Relaxed structures: Immm CsO(010) on I4/mcm KInTe2(100)

2 cells of CsO(010) on 1 of KInTe2(100), with [001] along [001]; the film is strained by +0.7% and −2.0% in the plane and +0.6% along its normal. The learned potential PET-MAD placed the film on the substrate, for up to three pairs of terminations. DFT then relaxed up to 6 Å on each side of the interface, with the rest of the substrate held and the rest of the film rigid, and the same atoms of each slab alone.

The interface (24 Cs, 12 In, 12 K, 24 O and 24 Te atoms), relaxed in r2SCAN+rVV10:
96
Lattice="7.3357 0 0 0 8.6211 0 0 0 60.48" pbc="T T F"
Te 7.334 1.601 7.875
Te 3.667 7.028 7.881
In 1.832 0.004 9.313
In 5.503 0.004 9.313
K 1.837 4.316 9.592
K 5.497 4.314 9.593
Te 3.667 1.516 10.855
Te 7.334 7.109 10.856
Te -0.001 2.77 12.246
Te 3.67 5.85 12.247
K 1.834 0 13.748
K 5.502 0 13.748
In 1.834 4.311 13.748
In 5.502 4.311 13.748
Te 3.668 2.788 15.271
Te 0 5.833 15.271
Te 0 1.523 16.536
Te 3.668 7.098 16.536
In 1.834 0 18.059
In 5.502 0 18.059
K 1.834 4.311 18.059
K 5.502 4.311 18.059
Te 3.668 1.523 19.582
Te 0 7.098 19.582
Te 0 2.788 20.847
Te 3.668 5.833 20.847
K 1.834 0 22.369
K 5.502 0 22.369
In 1.834 4.311 22.369
In 5.502 4.311 22.369
Te 3.668 2.788 23.892
Te 0 5.833 23.892
Te 0 1.523 25.157
Te 3.668 7.098 25.157
In 1.834 0 26.68
In 5.502 0 26.68
K 1.834 4.311 26.68
K 5.502 4.311 26.68
Te 3.669 1.537 28.196
Te 0.001 7.07 28.196
Te 0.006 2.779 29.564
Te 3.676 5.839 29.583
K 1.839 8.588 30.842
K 5.508 8.59 30.847
In 1.871 4.26 31.111
In 5.482 4.263 31.115
Te 3.676 2.608 32.521
Te 0.013 5.783 32.663
O 3.714 1.159 35.328
O 3.716 5.498 35.345
Cs 5.499 3.364 35.836
Cs 1.93 3.365 35.852
Cs 1.924 7.605 35.87
Cs 5.51 7.605 35.88
O 3.719 1.134 36.799
O 3.718 5.498 36.825
O 0.055 3.31 38.375
O 0.052 7.615 38.367
Cs 1.876 1.153 39.129
Cs 5.564 1.159 39.127
Cs 1.875 5.459 39.147
Cs 5.565 5.461 39.144
O 0.052 3.304 39.864
O 0.052 7.619 39.856
O 3.725 1.156 41.582
O 3.725 5.466 41.582
Cs 1.899 3.29 42.335
Cs 5.547 3.324 42.333
Cs 1.899 7.601 42.335
Cs 5.547 7.634 42.333
O 3.723 1.155 43.086
O 3.723 5.465 43.086
O 0.057 3.311 44.793
O 0.057 7.622 44.793
Cs 5.567 1.135 45.547
Cs 1.879 1.169 45.545
Cs 5.567 5.446 45.547
Cs 1.879 5.479 45.545
O 0.055 3.31 46.298
O 0.055 7.62 46.298
O 3.725 1.156 48.005
O 3.725 5.466 48.005
Cs 1.902 3.308 48.724
Cs 5.538 3.309 48.731
Cs 1.902 7.619 48.724
Cs 5.538 7.619 48.731
O 3.717 1.155 49.514
O 3.717 5.466 49.514
O 0.052 3.312 51.059
O 0.052 7.622 51.059
Cs 1.831 1.149 51.997
Cs 5.625 1.154 52.022
Cs 1.831 5.459 51.997
Cs 5.625 5.465 52.022
O 0.062 3.308 52.562
O 0.062 7.619 52.562

The strained slab of Immm CsO(010) alone (24 Cs and 24 O atoms), relaxed in r2SCAN+rVV10:
48
Lattice="7.3357 0 0 0 8.6211 0 0 0 30.72" pbc="T T F"
O 3.727 1.139 6.721
O 3.727 5.451 6.721
Cs 1.956 3.295 7.305
Cs 5.496 3.293 7.31
Cs 1.957 7.607 7.304
Cs 5.496 7.603 7.317
O 3.723 1.14 8.215
O 3.723 5.45 8.214
O 0.057 3.291 9.761
O 0.055 7.602 9.763
Cs 1.878 1.134 10.574
Cs 5.572 1.139 10.576
Cs 1.878 5.446 10.573
Cs 5.572 5.447 10.576
O 0.059 3.291 11.259
O 0.058 7.602 11.26
O 3.734 1.143 13.02
O 3.734 5.453 13.02
Cs 1.909 3.277 13.774
Cs 5.556 3.311 13.772
Cs 1.909 7.588 13.774
Cs 5.556 7.621 13.772
O 3.732 1.142 14.525
O 3.732 5.452 14.525
O 0.066 3.298 16.232
O 0.066 7.609 16.232
Cs 5.577 1.122 16.985
Cs 1.888 1.155 16.984
Cs 5.577 5.432 16.985
Cs 1.888 5.466 16.984
O 0.064 3.297 17.737
O 0.064 7.607 17.737
O 3.734 1.143 19.444
O 3.734 5.453 19.444
Cs 1.912 3.295 20.163
Cs 5.547 3.296 20.17
Cs 1.912 7.606 20.163
Cs 5.547 7.606 20.17
O 3.727 1.142 20.952
O 3.727 5.453 20.952
O 0.061 3.298 22.498
O 0.061 7.609 22.498
Cs 1.841 1.136 23.436
Cs 1.841 5.446 23.436
Cs 5.634 1.141 23.46
Cs 5.634 5.451 23.46
O 0.071 3.295 24
O 0.071 7.606 24
